Relaxed structures from a DFT study of Li on Ta's site at the coherent twin boundary on (112) in Ta (Im-3m)

They can include metastable forms and reference structures, such as a clean host or a free molecule. Learned potentials proposed many of the starting structures, and made any amorphous part.

A guest at one site (LiTa155), relaxed in r2SCAN with the slip held:
156
Lattice="0 -9.348 0 8.5867 4.674 0 0 0 35.1495" pbc="T T T"
Ta 0.498 -7.011 0.66
Ta 3.359 -7.011 0.658
Ta 0.502 -2.337 0.659
Ta 3.363 -2.337 0.659
Ta 6.221 -2.337 0.664
Ta 6.224 2.337 0.665
Ta 2.412 -4.676 2.011
Ta 5.276 -4.676 2.014
Ta 8.139 -4.674 2.011
Ta 2.412 0.002 2.011
Ta 5.276 0.002 2.014
Ta 8.139 0 2.011
Ta 4.318 2.337 3.349
Ta 1.441 -7.011 3.364
Ta 1.455 -2.337 3.36
Ta 4.315 -2.337 3.365
Ta 7.175 -2.337 3.369
Ta 7.179 2.337 3.361
Ta 0.488 -4.674 4.716
Ta 3.348 -4.679 4.722
Ta 6.213 -4.676 4.711
Ta 0.488 0 4.716
Ta 3.348 0.005 4.722
Ta 6.213 0.002 4.711
Ta 2.393 -2.337 6.046
Ta 2.404 -7.011 6.064
Ta 5.256 -2.337 6.067
Ta 8.109 -2.337 6.059
Ta 5.23 2.337 6.066
Ta 8.118 2.337 6.069
Ta 1.423 -4.668 7.35
Ta 1.423 -0.006 7.35
Ta 4.272 -4.687 7.387
Ta 7.141 -4.706 7.363
Ta 4.272 0.013 7.387
Ta 7.141 0.032 7.363
Li 0.576 -7.011 8.734
Ta 6.316 -2.337 8.742
Ta 3.418 -7.011 8.806
Ta 0.571 -2.337 8.775
Ta 3.439 -2.337 8.751
Ta 6.292 2.337 8.787
Ta 2.036 -4.673 10.11
Ta 4.884 -4.67 10.122
Ta 7.734 -4.66 10.104
Ta 2.036 -0.001 10.11
Ta 4.884 -0.004 10.122
Ta 7.734 -0.014 10.104
Ta 0.057 -7.011 11.499
Ta 0.005 -2.337 11.512
Ta 2.872 -2.337 11.505
Ta 5.775 -2.337 11.485
Ta 5.735 2.337 11.532
Ta 2.905 -7.011 11.556
Ta 0.961 -4.684 12.804
Ta 3.832 -4.66 12.827
Ta 6.701 -4.662 12.819
Ta 0.961 0.01 12.804
Ta 3.832 -0.014 12.827
Ta 6.701 -0.012 12.819
Ta 1.923 -7.011 14.179
Ta 1.928 -2.337 14.164
Ta 4.798 -2.337 14.174
Ta 7.662 -2.337 14.181
Ta 4.794 2.337 14.185
Ta 7.653 2.337 14.174
Ta 0.025 -4.675 15.52
Ta 2.887 -4.668 15.525
Ta 5.75 -4.671 15.524
Ta 0.025 0.001 15.52
Ta 2.887 -0.006 15.525
Ta 5.75 -0.003 15.524
Ta 0.974 -7.011 16.872
Ta 3.836 -7.011 16.871
Ta 0.973 -2.337 16.87
Ta 3.834 -2.337 16.875
Ta 6.697 -2.337 16.877
Ta 6.697 2.337 16.869
Ta 1.922 -4.673 18.224
Ta 4.784 -4.672 18.228
Ta 7.646 -4.674 18.225
Ta 1.922 -0.001 18.224
Ta 4.784 -0.002 18.228
Ta 7.646 0 18.225
Ta 0.01 -7.011 19.575
Ta 2.871 -7.011 19.572
Ta 0.006 -2.337 19.574
Ta 2.869 -2.337 19.576
Ta 5.734 -2.337 19.579
Ta 5.732 2.337 19.575
Ta 0.961 -4.673 20.924
Ta 3.823 -4.674 20.925
Ta 6.686 -4.675 20.925
Ta 0.961 -0.001 20.924
Ta 3.823 0.001 20.925
Ta 6.686 0.001 20.925
Ta 1.92 -7.011 22.274
Ta 1.92 -2.337 22.276
Ta 4.783 -2.337 22.278
Ta 7.645 -2.337 22.276
Ta 4.782 2.337 22.277
Ta 7.644 2.337 22.277
Ta 0.024 -4.674 23.631
Ta 2.887 -4.675 23.631
Ta 5.748 -4.675 23.632
Ta 0.024 0 23.631
Ta 2.887 0.001 23.631
Ta 5.748 0.001 23.632
Ta 0.976 -7.011 24.938
Ta 3.839 -7.011 24.939
Ta 0.976 -2.337 24.938
Ta 3.839 -2.337 24.938
Ta 6.7 -2.337 24.939
Ta 6.701 2.337 24.939
Ta 1.834 -4.675 26.342
Ta 4.696 -4.674 26.343
Ta 7.559 -4.674 26.343
Ta 1.834 0.001 26.342
Ta 4.696 0 26.343
Ta 7.559 0 26.343
Ta 0.407 -7.011 27.691
Ta 3.27 -7.011 27.692
Ta 0.409 -2.337 27.691
Ta 3.271 -2.337 27.692
Ta 6.132 -2.337 27.692
Ta 6.133 2.337 27.692
Ta 2.418 -4.673 29.094
Ta 5.28 -4.674 29.095
Ta 8.143 -4.674 29.095
Ta 2.418 -0.001 29.094
Ta 5.28 0 29.095
Ta 8.143 0 29.095
Ta 1.468 -7.011 30.402
Ta 1.469 -2.337 30.403
Ta 4.332 -2.337 30.404
Ta 7.193 -2.337 30.403
Ta 4.331 2.337 30.403
Ta 7.193 2.337 30.402
Ta 0.504 -4.674 31.758
Ta 3.366 -4.674 31.758
Ta 6.229 -4.674 31.758
Ta 0.504 0 31.758
Ta 3.366 0 31.758
Ta 6.229 0 31.758
Ta 2.409 -7.011 33.108
Ta 2.408 -2.337 33.109
Ta 5.27 -2.337 33.112
Ta 8.133 -2.337 33.108
Ta 5.272 2.337 33.11
Ta 8.133 2.337 33.108
Ta 1.452 -4.675 34.46
Ta 4.313 -4.674 34.458
Ta 7.175 -4.674 34.458
Ta 1.452 0.001 34.46
Ta 4.313 0 34.458
Ta 7.175 0 34.458

A guest at one site (LiTa155), relaxed in r2SCAN with the slip held:
156
Lattice="0 -9.348 0 8.5867 4.674 0 0 0 35.1495" pbc="T T T"
Ta 0.493 -7.01 0.662
Ta 3.354 -7.011 0.666
Ta 0.493 -2.338 0.662
Ta 3.354 -2.337 0.666
Ta 6.217 -2.337 0.663
Ta 6.217 2.337 0.663
Ta 2.403 -4.674 2.014
Ta 5.261 -4.674 2.019
Ta 8.126 -4.674 2.013
Ta 2.393 0 2.018
Ta 5.271 0 2
Ta 8.132 0 2.022
Ta 1.448 -7.009 3.37
Ta 1.448 -2.339 3.37
Ta 4.31 -2.338 3.375
Ta 7.176 -2.346 3.363
Ta 4.31 2.338 3.375
Ta 7.176 2.346 3.363
Ta 0.508 -4.674 4.716
Ta 3.363 -4.674 4.716
Ta 6.232 -4.674 4.72
Ta 0.5 0 4.699
Ta 3.359 0 4.684
Ta 6.196 0 4.71
Ta 8.107 -2.317 6.044
Ta 8.107 2.317 6.044
Ta 2.395 -7.017 6.072
Ta 2.395 -2.331 6.072
Ta 5.254 -2.347 6.074
Ta 5.254 2.347 6.074
Li 1.468 0 7.336
Ta 4.289 0 7.346
Ta 1.449 -4.674 7.369
Ta 4.314 -4.674 7.363
Ta 7.233 -4.674 7.376
Ta 7.168 0 7.368
Ta 0.603 -7.019 8.739
Ta 0.603 -2.329 8.739
Ta 3.469 -6.995 8.791
Ta 3.469 -2.353 8.791
Ta 6.33 -2.341 8.76
Ta 6.33 2.341 8.76
Ta 2.01 -4.674 10.109
Ta 4.875 -4.674 10.131
Ta 1.985 0 10.09
Ta 4.879 0 10.08
Ta 7.755 0 10.093
Ta 7.704 -4.674 10.153
Ta 0.004 -7.011 11.491
Ta 2.857 -7.034 11.508
Ta 0.004 -2.337 11.491
Ta 2.857 -2.314 11.508
Ta 5.722 -2.335 11.509
Ta 5.722 2.335 11.509
Ta 0.949 -4.674 12.814
Ta 3.812 -4.674 12.824
Ta 6.672 -4.674 12.834
Ta 0.959 0 12.802
Ta 3.828 0 12.805
Ta 6.684 0 12.816
Ta 1.925 -7.013 14.168
Ta 1.925 -2.335 14.168
Ta 4.786 -2.334 14.176
Ta 7.649 -2.334 14.168
Ta 4.786 2.334 14.176
Ta 7.649 2.334 14.168
Ta 0.019 -4.674 15.522
Ta 2.884 -4.674 15.525
Ta 5.747 -4.674 15.524
Ta 0.023 0 15.516
Ta 2.885 0 15.521
Ta 5.744 0 15.526
Ta 0.979 -7.012 16.87
Ta 3.84 -7.012 16.876
Ta 0.979 -2.336 16.87
Ta 3.84 -2.336 16.876
Ta 6.703 -2.337 16.875
Ta 6.703 2.337 16.875
Ta 1.93 -4.674 18.221
Ta 4.793 -4.674 18.224
Ta 7.654 -4.674 18.226
Ta 1.929 0 18.222
Ta 4.791 0 18.228
Ta 7.654 0 18.226
Ta 0.018 -7.011 19.575
Ta 2.88 -7.011 19.575
Ta 0.018 -2.337 19.575
Ta 2.88 -2.337 19.575
Ta 5.743 -2.337 19.576
Ta 5.743 2.337 19.576
Ta 0.973 -4.674 20.924
Ta 3.835 -4.674 20.926
Ta 6.697 -4.674 20.926
Ta 0.972 0 20.925
Ta 3.835 0 20.928
Ta 6.698 0 20.926
Ta 1.932 -7.011 22.276
Ta 1.932 -2.337 22.276
Ta 4.794 -2.337 22.278
Ta 7.656 -2.337 22.278
Ta 4.794 2.337 22.278
Ta 7.656 2.337 22.278
Ta 0.035 -4.674 23.632
Ta 2.896 -4.674 23.631
Ta 5.759 -4.674 23.633
Ta 0.035 0 23.632
Ta 2.897 0 23.631
Ta 5.759 0 23.633
Ta 0.986 -7.011 24.94
Ta 3.848 -7.011 24.941
Ta 0.986 -2.337 24.94
Ta 3.848 -2.337 24.941
Ta 6.71 -2.337 24.941
Ta 6.71 2.337 24.941
Ta 1.839 -4.674 26.344
Ta 4.702 -4.674 26.345
Ta 7.564 -4.674 26.345
Ta 1.839 0 26.343
Ta 4.701 0 26.345
Ta 7.563 0 26.345
Ta 0.404 -7.011 27.694
Ta 3.266 -7.011 27.692
Ta 0.404 -2.337 27.694
Ta 3.266 -2.337 27.692
Ta 6.128 -2.337 27.694
Ta 6.128 2.337 27.694
Ta 2.409 -4.674 29.098
Ta 5.272 -4.674 29.099
Ta 8.133 -4.674 29.098
Ta 2.409 0 29.097
Ta 5.272 0 29.098
Ta 8.134 0 29.097
Ta 1.457 -7.011 30.407
Ta 1.457 -2.337 30.407
Ta 4.32 -2.336 30.406
Ta 7.182 -2.337 30.406
Ta 4.32 2.336 30.406
Ta 7.182 2.337 30.406
Ta 0.491 -4.674 31.761
Ta 3.354 -4.674 31.761
Ta 6.217 -4.674 31.762
Ta 0.493 0 31.758
Ta 3.354 0 31.762
Ta 6.216 0 31.761
Ta 2.393 -7.011 33.112
Ta 2.393 -2.337 33.112
Ta 5.255 -2.338 33.11
Ta 8.118 -2.338 33.112
Ta 5.255 2.338 33.11
Ta 8.118 2.338 33.112
Ta 1.441 -4.674 34.46
Ta 4.301 -4.674 34.461
Ta 7.163 -4.674 34.466
Ta 1.44 0 34.463
Ta 4.302 0 34.464
Ta 7.163 0 34.469

A guest at one site (LiTa155), relaxed in r2SCAN with the slip held:
156
Lattice="0 -9.348 0 8.5867 4.674 0 0 0 35.1495" pbc="T T T"
Ta 6.218 2.337 0.648
Ta 0.496 -7.011 0.671
Ta 3.344 -7.011 0.662
Ta 0.495 -2.337 0.666
Ta 3.353 -2.337 0.663
Ta 6.214 -2.337 0.674
Ta 2.403 -4.675 2.023
Ta 5.264 -4.675 2.024
Ta 8.13 -4.665 2.006
Ta 2.403 0.001 2.023
Ta 5.264 0.001 2.024
Ta 8.13 -0.009 2.006
Ta 4.323 2.337 3.328
Ta 1.467 -7.011 3.378
Ta 1.455 -2.337 3.364
Ta 4.313 -2.337 3.361
Ta 7.189 -2.337 3.376
Ta 7.157 2.337 3.352
Ta 0.465 -4.651 4.684
Ta 3.351 -4.681 4.716
Ta 6.208 -4.671 4.716
Ta 0.465 -0.023 4.684
Ta 3.351 0.007 4.716
Ta 6.208 -0.003 4.716
Ta 5.252 -2.337 6.049
Li 2.41 -7.011 6.072
Ta 2.387 -2.337 6.055
Ta 8.138 -2.337 6.061
Ta 5.238 2.337 6.06
Ta 8.114 2.337 6.067
Ta 1.443 -4.673 7.331
Ta 1.443 -0.001 7.331
Ta 4.315 -4.672 7.378
Ta 7.171 -4.677 7.36
Ta 4.315 -0.002 7.378
Ta 7.171 0.003 7.36
Ta 0.585 -7.011 8.786
Ta 3.456 -7.011 8.763
Ta 0.59 -2.337 8.762
Ta 3.447 -2.337 8.753
Ta 6.334 -2.337 8.761
Ta 6.304 2.337 8.758
Ta 2.01 -4.679 10.094
Ta 4.873 -4.672 10.105
Ta 7.736 -4.681 10.111
Ta 2.01 0.005 10.094
Ta 4.873 -0.002 10.105
Ta 7.736 0.007 10.111
Ta 0.016 -7.011 11.508
Ta 2.878 -7.011 11.501
Ta 0.008 -2.337 11.514
Ta 2.867 -2.337 11.504
Ta 5.733 -2.337 11.509
Ta 5.736 2.337 11.512
Ta 0.964 -4.672 12.815
Ta 3.826 -4.674 12.818
Ta 6.686 -4.672 12.824
Ta 0.964 -0.002 12.815
Ta 3.826 0 12.818
Ta 6.686 -0.002 12.824
Ta 1.93 -7.011 14.169
Ta 1.93 -2.337 14.173
Ta 4.792 -2.337 14.173
Ta 7.655 -2.337 14.177
Ta 4.789 2.337 14.174
Ta 7.651 2.337 14.175
Ta 0.024 -4.674 15.525
Ta 2.886 -4.674 15.524
Ta 5.748 -4.674 15.526
Ta 0.024 0 15.525
Ta 2.886 0 15.524
Ta 5.748 0 15.526
Ta 0.977 -7.011 16.872
Ta 3.839 -7.011 16.874
Ta 0.979 -2.337 16.874
Ta 3.84 -2.337 16.873
Ta 6.703 -2.337 16.876
Ta 6.702 2.337 16.877
Ta 1.926 -4.674 18.225
Ta 4.789 -4.674 18.226
Ta 7.651 -4.674 18.226
Ta 1.926 0 18.225
Ta 4.789 0 18.226
Ta 7.651 0 18.226
Ta 0.012 -7.011 19.576
Ta 2.875 -7.011 19.577
Ta 0.014 -2.337 19.577
Ta 2.876 -2.337 19.576
Ta 5.737 -2.337 19.577
Ta 5.738 2.337 19.578
Ta 0.968 -4.674 20.927
Ta 3.83 -4.674 20.927
Ta 6.692 -4.674 20.927
Ta 0.968 0 20.927
Ta 3.83 0 20.927
Ta 6.692 0 20.927
Ta 1.927 -7.011 22.277
Ta 1.927 -2.337 22.277
Ta 4.788 -2.337 22.278
Ta 7.651 -2.337 22.278
Ta 4.789 2.337 22.278
Ta 7.651 2.337 22.277
Ta 0.029 -4.674 23.633
Ta 2.892 -4.674 23.633
Ta 5.754 -4.674 23.633
Ta 0.029 0 23.633
Ta 2.892 0 23.633
Ta 5.754 0 23.633
Ta 0.98 -7.011 24.94
Ta 3.843 -7.011 24.941
Ta 0.981 -2.337 24.941
Ta 3.843 -2.337 24.941
Ta 6.705 -2.337 24.941
Ta 6.706 2.337 24.941
Ta 1.836 -4.674 26.345
Ta 4.699 -4.674 26.345
Ta 7.561 -4.674 26.345
Ta 1.836 0 26.345
Ta 4.699 0 26.345
Ta 7.561 0 26.345
Ta 0.406 -7.011 27.693
Ta 3.269 -7.011 27.695
Ta 0.407 -2.337 27.694
Ta 3.269 -2.337 27.694
Ta 6.131 -2.337 27.694
Ta 6.132 2.337 27.694
Ta 2.415 -4.674 29.099
Ta 5.277 -4.674 29.097
Ta 8.14 -4.674 29.099
Ta 2.415 0 29.099
Ta 5.277 0.001 29.097
Ta 8.14 0 29.099
Ta 1.463 -7.011 30.404
Ta 1.464 -2.337 30.406
Ta 4.326 -2.337 30.406
Ta 7.188 -2.337 30.407
Ta 4.326 2.337 30.407
Ta 7.188 2.337 30.406
Ta 0.497 -4.675 31.76
Ta 3.36 -4.673 31.761
Ta 6.221 -4.673 31.759
Ta 0.497 0.001 31.76
Ta 3.36 -0.001 31.761
Ta 6.221 -0.001 31.759
Ta 2.399 -7.011 33.114
Ta 2.403 -2.337 33.111
Ta 5.262 -2.337 33.112
Ta 8.123 -2.337 33.114
Ta 5.261 2.337 33.109
Ta 8.124 2.337 33.116
Ta 1.446 -4.675 34.465
Ta 4.307 -4.673 34.463
Ta 7.171 -4.673 34.461
Ta 1.446 0.001 34.465
Ta 4.307 -0.001 34.463
Ta 7.171 -0.001 34.461

A guest at one site (LiTa155), relaxed in r2SCAN with the slip held:
156
Lattice="0 -9.348 0 8.5867 4.674 0 0 0 35.1495" pbc="T T T"
Ta 0.47 -6.99 0.64
Ta 0.47 -2.358 0.64
Ta 3.355 -7.015 0.668
Ta 3.355 -2.333 0.668
Ta 6.21 -2.344 0.667
Ta 6.21 2.344 0.667
Ta 2.407 -4.674 2.004
Ta 5.268 -4.674 1.993
Ta 8.148 -4.674 2.008
Li 2.412 0 2.006
Ta 5.261 0 1.998
Ta 8.136 0 2.017
Ta 1.454 -7.015 3.34
Ta 1.454 -2.333 3.34
Ta 7.19 -2.333 3.342
Ta 7.19 2.333 3.342
Ta 4.341 -2.356 3.367
Ta 4.341 2.356 3.367
Ta 0.497 -4.674 4.698
Ta 3.353 -4.674 4.692
Ta 6.238 -4.674 4.7
Ta 0.491 0 4.726
Ta 3.358 0 4.692
Ta 6.214 0 4.682
Ta 2.398 -7.013 6.037
Ta 2.398 -2.335 6.037
Ta 5.257 -2.333 6.049
Ta 8.122 -2.338 6.04
Ta 5.257 2.333 6.049
Ta 8.122 2.338 6.04
Ta 7.171 0 7.348
Ta 1.443 -4.674 7.359
Ta 4.302 -4.674 7.353
Ta 7.163 -4.674 7.367
Ta 1.456 0 7.35
Ta 4.304 0 7.353
Ta 0.583 -7.011 8.757
Ta 3.444 -7.013 8.757
Ta 0.583 -2.337 8.757
Ta 3.444 -2.335 8.757
Ta 6.307 -2.336 8.759
Ta 6.307 2.336 8.759
Ta 2.016 -4.674 10.113
Ta 4.879 -4.674 10.104
Ta 7.738 -4.674 10.111
Ta 2.011 0 10.102
Ta 4.879 0 10.11
Ta 7.74 0 10.105
Ta 0.009 -7.009 11.512
Ta 2.872 -7.013 11.512
Ta 0.009 -2.339 11.512
Ta 2.872 -2.335 11.512
Ta 5.734 -2.338 11.514
Ta 5.734 2.338 11.514
Ta 0.962 -4.674 12.821
Ta 3.824 -4.674 12.819
Ta 6.686 -4.674 12.822
Ta 0.963 0 12.819
Ta 3.825 0 12.821
Ta 6.686 0 12.819
Ta 1.927 -7.011 14.176
Ta 1.927 -2.337 14.176
Ta 4.789 -2.337 14.176
Ta 7.651 -2.337 14.175
Ta 4.789 2.337 14.176
Ta 7.651 2.337 14.175
Ta 0.023 -4.674 15.527
Ta 2.886 -4.674 15.527
Ta 5.748 -4.674 15.526
Ta 0.024 0 15.526
Ta 2.886 0 15.527
Ta 5.749 0 15.527
Ta 0.979 -7.012 16.877
Ta 3.84 -7.011 16.877
Ta 0.979 -2.336 16.877
Ta 3.84 -2.337 16.877
Ta 6.703 -2.337 16.877
Ta 6.703 2.337 16.877
Ta 1.927 -4.674 18.229
Ta 4.789 -4.674 18.228
Ta 7.651 -4.674 18.228
Ta 1.927 0 18.229
Ta 4.789 0 18.229
Ta 7.651 0 18.228
Ta 0.014 -7.011 19.58
Ta 2.876 -7.011 19.58
Ta 0.014 -2.337 19.58
Ta 2.876 -2.336 19.58
Ta 5.738 -2.337 19.579
Ta 5.738 2.337 19.579
Ta 0.969 -4.674 20.93
Ta 3.831 -4.674 20.93
Ta 6.693 -4.674 20.93
Ta 0.969 0 20.93
Ta 3.831 0 20.931
Ta 6.693 0 20.929
Ta 1.927 -7.011 22.281
Ta 1.927 -2.337 22.281
Ta 4.789 -2.337 22.28
Ta 7.651 -2.337 22.28
Ta 4.789 2.337 22.28
Ta 7.651 2.337 22.28
Ta 0.03 -4.674 23.637
Ta 2.892 -4.674 23.637
Ta 5.754 -4.674 23.635
Ta 0.029 0 23.637
Ta 2.892 0 23.637
Ta 5.755 0 23.635
Ta 0.981 -7.012 24.945
Ta 3.843 -7.011 24.944
Ta 0.981 -2.336 24.945
Ta 3.843 -2.337 24.944
Ta 6.705 -2.337 24.943
Ta 6.705 2.337 24.943
Ta 1.833 -4.674 26.349
Ta 4.695 -4.674 26.348
Ta 1.836 0 26.348
Ta 4.696 0 26.348
Ta 7.558 0 26.348
Ta 7.559 -4.674 26.351
Ta 0.404 -7.012 27.698
Ta 3.265 -7.01 27.698
Ta 0.404 -2.336 27.698
Ta 3.265 -2.338 27.698
Ta 6.128 -2.338 27.695
Ta 6.128 2.338 27.695
Ta 2.412 -4.674 29.101
Ta 5.274 -4.674 29.101
Ta 8.137 -4.674 29.107
Ta 2.41 0 29.103
Ta 5.272 0 29.098
Ta 8.135 0 29.105
Ta 1.462 -7.011 30.412
Ta 1.462 -2.337 30.412
Ta 4.324 -2.338 30.41
Ta 7.187 -2.337 30.408
Ta 4.324 2.338 30.41
Ta 7.187 2.337 30.408
Ta 0.495 -4.674 31.768
Ta 3.353 -4.674 31.765
Ta 6.215 -4.674 31.771
Ta 0.498 0 31.772
Ta 3.347 0 31.765
Ta 6.22 0 31.75
Ta 2.394 -7.011 33.127
Ta 2.394 -2.337 33.127
Ta 5.256 -2.336 33.123
Ta 8.122 -2.344 33.109
Ta 5.256 2.336 33.123
Ta 8.122 2.344 33.109
Ta 4.319 0 34.432
Ta 1.449 -4.674 34.468
Ta 4.304 -4.674 34.459
Ta 7.182 -4.674 34.471
Ta 1.452 0 34.474
Ta 7.147 0 34.457

A guest at one site (LiTa155), relaxed in r2SCAN with the slip held:
156
Lattice="0 -9.348 0 8.5867 4.674 0 0 0 35.1495" pbc="T T T"
Ta 3.356 -2.337 0.641
Li 0.495 -7.011 0.655
Ta 3.349 -7.011 0.655
Ta 0.495 -2.337 0.655
Ta 6.229 -2.337 0.655
Ta 6.222 2.337 0.668
Ta 5.284 -4.68 1.992
Ta 8.138 -4.669 1.996
Ta 2.436 -4.649 2.015
Ta 2.436 -0.025 2.015
Ta 5.284 0.006 1.992
Ta 8.138 -0.005 1.996
Ta 1.446 -7.011 3.334
Ta 1.448 -2.337 3.343
Ta 4.333 -2.337 3.348
Ta 4.307 2.337 3.338
Ta 7.166 -2.337 3.373
Ta 7.18 2.337 3.35
Ta 0.502 -4.674 4.685
Ta 3.361 -4.68 4.698
Ta 6.227 -4.672 4.687
Ta 0.502 0 4.685
Ta 3.361 0.006 4.698
Ta 6.227 -0.002 4.687
Ta 2.396 -7.011 6.042
Ta 2.394 -2.337 6.046
Ta 8.129 -2.337 6.046
Ta 5.261 2.337 6.043
Ta 5.255 -2.337 6.06
Ta 8.124 2.337 6.051
Ta 1.442 -4.674 7.355
Ta 4.304 -4.674 7.357
Ta 7.168 -4.674 7.356
Ta 1.442 0 7.355
Ta 4.304 0 7.357
Ta 7.168 0 7.356
Ta 0.589 -7.011 8.759
Ta 3.451 -7.011 8.758
Ta 0.585 -2.337 8.762
Ta 3.449 -2.337 8.756
Ta 6.312 -2.337 8.763
Ta 6.311 2.337 8.762
Ta 2.016 -4.674 10.111
Ta 4.879 -4.675 10.111
Ta 7.741 -4.674 10.11
Ta 2.016 0 10.111
Ta 4.879 0.001 10.111
Ta 7.741 0 10.11
Ta 0.011 -7.011 11.513
Ta 2.873 -7.011 11.513
Ta 0.01 -2.337 11.513
Ta 2.872 -2.337 11.513
Ta 5.736 -2.337 11.514
Ta 5.734 2.337 11.513
Ta 0.961 -4.675 12.822
Ta 3.823 -4.673 12.821
Ta 6.685 -4.674 12.822
Ta 0.961 0.001 12.822
Ta 3.823 -0.001 12.821
Ta 6.685 0 12.822
Ta 1.926 -7.011 14.177
Ta 1.926 -2.337 14.177
Ta 4.788 -2.337 14.177
Ta 7.651 -2.337 14.177
Ta 4.788 2.337 14.177
Ta 7.651 2.337 14.176
Ta 0.023 -4.674 15.528
Ta 2.884 -4.674 15.528
Ta 5.746 -4.674 15.528
Ta 0.023 0 15.528
Ta 2.884 0 15.528
Ta 5.746 0 15.528
Ta 0.977 -7.011 16.878
Ta 3.839 -7.011 16.878
Ta 0.977 -2.337 16.878
Ta 3.84 -2.337 16.878
Ta 6.701 -2.337 16.878
Ta 6.701 2.337 16.877
Ta 1.926 -4.674 18.23
Ta 4.789 -4.674 18.229
Ta 7.651 -4.674 18.229
Ta 1.926 0 18.23
Ta 4.789 0 18.229
Ta 7.651 0 18.229
Ta 0.014 -7.011 19.581
Ta 2.876 -7.011 19.581
Ta 0.014 -2.337 19.581
Ta 2.876 -2.337 19.582
Ta 5.738 -2.337 19.58
Ta 5.738 2.337 19.58
Ta 0.968 -4.674 20.931
Ta 3.831 -4.674 20.931
Ta 6.693 -4.674 20.93
Ta 0.968 0 20.931
Ta 3.831 0 20.931
Ta 6.693 0 20.93
Ta 1.926 -7.011 22.282
Ta 1.927 -2.337 22.282
Ta 4.789 -2.337 22.282
Ta 7.651 -2.337 22.282
Ta 4.789 2.337 22.281
Ta 7.651 2.337 22.282
Ta 0.03 -4.675 23.637
Ta 2.892 -4.674 23.637
Ta 5.755 -4.675 23.637
Ta 0.03 0.001 23.637
Ta 2.892 0 23.637
Ta 5.755 0.001 23.637
Ta 0.98 -7.011 24.946
Ta 3.842 -7.011 24.945
Ta 0.981 -2.337 24.946
Ta 3.843 -2.337 24.946
Ta 6.705 -2.337 24.945
Ta 6.705 2.337 24.946
Ta 1.837 -4.674 26.349
Ta 4.699 -4.673 26.348
Ta 7.561 -4.674 26.348
Ta 1.837 0 26.349
Ta 4.699 -0.001 26.348
Ta 7.561 0 26.348
Ta 0.402 -7.011 27.7
Ta 3.265 -7.011 27.696
Ta 0.406 -2.337 27.697
Ta 3.266 -2.337 27.697
Ta 6.127 -2.337 27.701
Ta 6.129 2.337 27.703
Ta 2.41 -4.674 29.103
Ta 5.273 -4.674 29.102
Ta 8.135 -4.674 29.104
Ta 2.41 0 29.103
Ta 5.273 0 29.102
Ta 8.135 0 29.104
Ta 1.448 -7.011 30.413
Ta 1.454 -2.337 30.408
Ta 4.316 -2.337 30.416
Ta 7.182 -2.337 30.417
Ta 4.322 2.337 30.399
Ta 7.184 2.337 30.413
Ta 0.489 -4.674 31.774
Ta 3.351 -4.676 31.772
Ta 6.217 -4.668 31.761
Ta 0.489 0 31.774
Ta 3.351 0.002 31.772
Ta 6.217 -0.006 31.761
Ta 2.412 -7.011 33.086
Ta 2.397 -2.337 33.108
Ta 5.271 -2.337 33.12
Ta 8.131 -2.337 33.125
Ta 5.244 2.337 33.111
Ta 8.129 2.337 33.116
Ta 7.141 -4.699 34.444
Ta 7.141 0.025 34.444
Ta 1.439 -4.679 34.463
Ta 4.293 -4.668 34.467
Ta 1.439 0.005 34.463
Ta 4.293 -0.006 34.467
